Relaxed structures from a DFT study of Cu on Ag's site in Ag (Fm-3m)

They can include metastable forms and reference structures, such as a clean host or a free molecule. Learned potentials proposed many of the starting structures, and made any amorphous part.

A periodic cell (Ag215Cu), relaxed in r2SCAN:
216
Lattice="0 12.314 12.314 12.314 0 12.314 12.314 12.314 0" pbc="T T T"
Cu 0 0 0
Ag 2.019 2.019 0
Ag 4.096 4.096 0
Ag 6.157 6.157 0
Ag 8.218 8.218 0
Ag 10.295 10.295 0
Ag 2.019 0 2.019
Ag 0 2.019 2.019
Ag 4.096 2.047 2.047
Ag 2.047 4.096 2.047
Ag 10.267 8.218 2.047
Ag 8.218 10.267 2.047
Ag 12.314 10.295 2.019
Ag 10.295 12.314 2.019
Ag 6.155 4.103 2.051
Ag 4.103 6.155 2.051
Ag 8.211 6.159 2.051
Ag 6.159 8.211 2.051
Ag 4.096 0 4.096
Ag 2.047 2.047 4.096
Ag 6.155 2.051 4.103
Ag 0 4.096 4.096
Ag 4.102 4.102 4.102
Ag 8.209 4.105 4.105
Ag 2.051 6.155 4.103
Ag 6.157 6.157 4.104
Ag 10.263 6.159 4.103
Ag 4.105 8.209 4.105
Ag 8.212 8.212 4.102
Ag 12.314 8.218 4.096
Ag 6.159 10.263 4.103
Ag 10.267 10.267 4.096
Ag 14.361 10.267 4.096
Ag 8.218 12.314 4.096
Ag 12.314 12.314 4.108
Ag 10.267 14.361 4.096
Ag 6.157 0 6.157
Ag 4.103 2.051 6.155
Ag 8.211 2.051 6.159
Ag 2.051 4.103 6.155
Ag 6.157 4.104 6.157
Ag 10.263 4.103 6.159
Ag 0 6.157 6.157
Ag 4.104 6.157 6.157
Ag 8.21 6.157 6.157
Ag 12.314 6.157 6.157
Ag 2.051 8.211 6.159
Ag 6.157 8.21 6.157
Ag 10.263 8.211 6.155
Ag 14.365 8.211 6.155
Ag 4.103 10.263 6.159
Ag 8.211 10.263 6.155
Ag 12.314 10.261 6.157
Ag 16.417 10.263 6.155
Ag 6.157 12.314 6.157
Ag 10.261 12.314 6.157
Ag 14.367 12.314 6.157
Ag 8.211 14.365 6.155
Ag 12.314 14.367 6.157
Ag 10.263 16.417 6.155
Ag 8.218 0 8.218
Ag 10.267 2.047 8.218
Ag 6.159 2.051 8.211
Ag 4.105 4.105 8.209
Ag 8.212 4.102 8.212
Ag 12.314 4.096 8.218
Ag 2.051 6.159 8.211
Ag 6.157 6.157 8.21
Ag 10.263 6.155 8.211
Ag 14.365 6.155 8.211
Ag 0 8.218 8.218
Ag 4.102 8.212 8.212
Ag 8.209 8.209 8.209
Ag 12.314 8.209 8.209
Ag 16.419 8.209 8.209
Ag 2.047 10.267 8.218
Ag 6.155 10.263 8.211
Ag 10.261 10.261 8.209
Ag 14.367 10.261 8.209
Ag 18.473 10.263 8.211
Ag 4.096 12.314 8.218
Ag 8.209 12.314 8.209
Ag 12.314 12.314 8.209
Ag 16.419 12.314 8.209
Ag 6.155 14.365 8.211
Ag 10.261 14.367 8.209
Ag 14.367 14.367 8.209
Ag 8.209 16.419 8.209
Ag 12.314 16.419 8.209
Ag 10.263 18.473 8.211
Ag 10.295 0 10.295
Ag 8.218 2.047 10.267
Ag 12.314 2.019 10.295
Ag 6.159 4.103 10.263
Ag 10.267 4.096 10.267
Ag 14.361 4.096 10.267
Ag 4.103 6.159 10.263
Ag 8.211 6.155 10.263
Ag 12.314 6.157 10.261
Ag 16.417 6.155 10.263
Ag 2.047 8.218 10.267
Ag 6.155 8.211 10.263
Ag 10.261 8.209 10.261
Ag 14.367 8.209 10.261
Ag 18.473 8.211 10.263
Ag 0 10.295 10.295
Ag 4.096 10.267 10.267
Ag 8.209 10.261 10.261
Ag 12.314 10.261 10.261
Ag 16.419 10.261 10.261
Ag 20.532 10.267 10.267
Ag 2.019 12.314 10.295
Ag 6.157 12.314 10.261
Ag 10.261 12.314 10.261
Ag 14.367 12.314 10.261
Ag 18.471 12.314 10.261
Ag 4.096 14.361 10.267
Ag 8.209 14.367 10.261
Ag 12.314 14.367 10.261
Ag 16.419 14.367 10.261
Ag 6.155 16.417 10.263
Ag 10.261 16.419 10.261
Ag 14.367 16.419 10.261
Ag 8.211 18.473 10.263
Ag 12.314 18.471 10.261
Ag 10.267 20.532 10.267
Ag 10.295 2.019 12.314
Ag 8.218 4.096 12.314
Ag 12.314 4.108 12.314
Ag 6.157 6.157 12.314
Ag 10.261 6.157 12.314
Ag 14.367 6.157 12.314
Ag 4.096 8.218 12.314
Ag 8.209 8.209 12.314
Ag 12.314 8.209 12.314
Ag 16.419 8.209 12.314
Ag 2.019 10.295 12.314
Ag 6.157 10.261 12.314
Ag 10.261 10.261 12.314
Ag 14.367 10.261 12.314
Ag 18.471 10.261 12.314
Ag 4.108 12.314 12.314
Ag 8.209 12.314 12.314
Ag 12.314 12.314 12.314
Ag 16.419 12.314 12.314
Ag 20.52 12.314 12.314
Ag 6.157 14.367 12.314
Ag 10.261 14.367 12.314
Ag 14.367 14.367 12.314
Ag 18.471 14.367 12.314
Ag 8.209 16.419 12.314
Ag 12.314 16.419 12.314
Ag 16.419 16.419 12.314
Ag 10.261 18.471 12.314
Ag 14.367 18.471 12.314
Ag 12.314 20.52 12.314
Ag 10.267 4.096 14.361
Ag 8.211 6.155 14.365
Ag 12.314 6.157 14.367
Ag 6.155 8.211 14.365
Ag 10.261 8.209 14.367
Ag 14.367 8.209 14.367
Ag 4.096 10.267 14.361
Ag 8.209 10.261 14.367
Ag 12.314 10.261 14.367
Ag 16.419 10.261 14.367
Ag 6.157 12.314 14.367
Ag 10.261 12.314 14.367
Ag 14.367 12.314 14.367
Ag 18.471 12.314 14.367
Ag 8.209 14.367 14.367
Ag 12.314 14.367 14.367
Ag 16.419 14.367 14.367
Ag 20.532 14.361 14.361
Ag 10.261 16.419 14.367
Ag 14.367 16.419 14.367
Ag 18.473 16.417 14.365
Ag 12.314 18.471 14.367
Ag 16.417 18.473 14.365
Ag 14.361 20.532 14.361
Ag 10.263 6.155 16.417
Ag 8.209 8.209 16.419
Ag 12.314 8.209 16.419
Ag 6.155 10.263 16.417
Ag 10.261 10.261 16.419
Ag 14.367 10.261 16.419
Ag 8.209 12.314 16.419
Ag 12.314 12.314 16.419
Ag 16.419 12.314 16.419
Ag 10.261 14.367 16.419
Ag 14.367 14.367 16.419
Ag 18.473 14.365 16.417
Ag 12.314 16.419 16.419
Ag 16.419 16.419 16.419
Ag 20.526 16.416 16.416
Ag 14.365 18.473 16.417
Ag 18.471 18.471 16.418
Ag 16.416 20.526 16.416
Ag 10.263 8.211 18.473
Ag 8.211 10.263 18.473
Ag 12.314 10.261 18.471
Ag 10.261 12.314 18.471
Ag 14.367 12.314 18.471
Ag 12.314 14.367 18.471
Ag 16.417 14.365 18.473
Ag 14.365 16.417 18.473
Ag 18.471 16.418 18.471
Ag 16.418 18.471 18.471
Ag 20.524 18.471 18.471
Ag 18.471 20.524 18.471
Ag 10.267 10.267 20.532
Ag 12.314 12.314 20.52
Ag 14.361 14.361 20.532
Ag 16.416 16.416 20.526
Ag 18.471 18.471 20.524
Ag 20.526 20.526 20.526
